Relaxed structures from a DFT study of an extra F atom in amorphous Ti37Al27C36

They can include metastable forms, forms that only their symmetry keeps from distorting, and reference structures, such as a clean host or a free molecule. Many lattices were held, and may come from another functional. Learned potentials proposed many of the starting structures, and made any amorphous part.

A cell of the glass after its guest was taken out (30 Al, 40 C and 40 Ti atoms), relaxed in r2SCAN:
110
Lattice="11.3664 -0.0949 0.0507 -0.0929 10.8277 -0.1301 0.0489 -0.1298 11.0507" pbc="T T T"
Al 0.114 8.783 -0.065
Al 2.321 10.42 -0.051
Al 2.72 7.564 -0.041
Al 8.409 9.047 0.078
Al 6.534 0.853 0.249
C 10.259 1.793 0.168
Al 9.628 6.663 0.313
Al 9.377 3.879 0.355
Al 2.187 2.34 0.529
Ti 6.85 3.775 0.976
Al 4.793 8.889 1.095
C 5.467 2.271 1.244
Al 8.763 1.385 1.513
Ti 7.005 6.993 1.59
C 5.544 5.248 1.726
Ti 0.636 6.739 1.703
Ti 11.159 0.009 1.87
Ti 4.345 0.616 1.881
Ti 11.106 2.857 2.023
C 0.201 8.906 1.991
Ti 4.272 3.538 2.224
Ti 2.292 9.076 2.253
Ti 6.99 10.003 2.334
Ti 3.957 6.564 2.45
Al 1.972 4.562 2.577
Ti 9.615 8.493 2.635
C 9.136 10.566 2.55
C 5.911 8.269 2.655
C 0.048 4.902 2.795
Al 2.178 1.674 2.901
Al 6.404 2.184 3.153
Al 9.037 5.99 3.178
C 1.917 7.137 3.25
C 0.251 1.472 3.34
Al 8.639 3.405 3.308
C 5.791 0.382 3.466
C 2.95 10.733 3.461
Ti 6.209 5.105 3.69
C 10.378 4.363 3.768
C 8.551 9.986 3.798
Ti 4.668 9.507 3.997
Al 0.479 8.514 4.057
C 5.094 3.389 4.228
Ti 9.749 0.957 4.427
C 4.675 6.486 4.388
C 10.102 7.298 4.387
C 2.527 9.706 4.426
Ti 0.669 5.991 4.521
Ti 0.702 3.146 4.595
Ti 7.096 7.74 4.567
Ti 4.266 1.47 4.677
Ti 1.066 0.238 4.849
C 8.071 2.199 4.837
Ti 3.367 4.488 4.946
Ti 2.934 7.612 5.018
Ti 6.99 0.074 5.218
C 5.019 7.709 5.179
C 10.604 4.422 5.31
C 7.372 5.697 5.634
Ti 9.583 9.098 5.579
Ti 6.616 3.426 5.737
C 2.173 1.751 5.816
C 5.029 -0.068 6.056
C 2.042 5.984 6.085
Ti 9.599 6.078 6.059
C 10.745 0.099 6.21
C 8.021 1.607 6.198
C 2.01 3.121 6.246
C 7.463 8.995 6.231
Ti 5.308 5.987 6.352
Ti 9.345 3.227 6.512
C 3.273 5.642 6.678
Ti 5.417 8.898 6.825
C 7.843 4.921 6.877
Al 0.761 7.518 6.929
Ti 3.2 0.116 6.951
Ti 0.587 4.669 7.129
Ti 0.423 1.797 7.159
Al 9.127 0.404 7.346
Al 5.599 1.512 7.309
Ti 7.583 7.157 7.38
C 8.353 9.24 7.394
Al 0.343 10.006 7.452
Ti 3.235 3.457 7.926
C 10.777 6.317 7.892
C 10.555 3.179 8.184
C 5.649 6.913 8.156
C 3.998 1.42 8.524
Ti 3.611 6.194 8.646
Ti 9.827 8.136 8.639
Al 2.567 8.836 8.639
Ti 6.393 4.538 8.714
Ti 9.394 4.948 8.77
C 1.783 4.728 8.939
Al 7.482 10.075 9.034
Al 2.115 1.175 9.179
Al 9.312 2.003 9.359
Al 4.592 10.634 9.394
C 4.43 4.445 9.518
Ti 0.618 6.29 9.578
Al 5.328 8.159 9.66
Ti 0.412 3.412 9.815
C 8.031 3.521 9.906
C 6.808 2.876 9.974
Al 7.545 6.65 9.966
Al 11.034 0.067 10.073
Ti 4.848 2.519 10.225
C 10.763 4.962 10.703
Al 2.751 4.621 10.783
Al 5.165 5.738 10.949
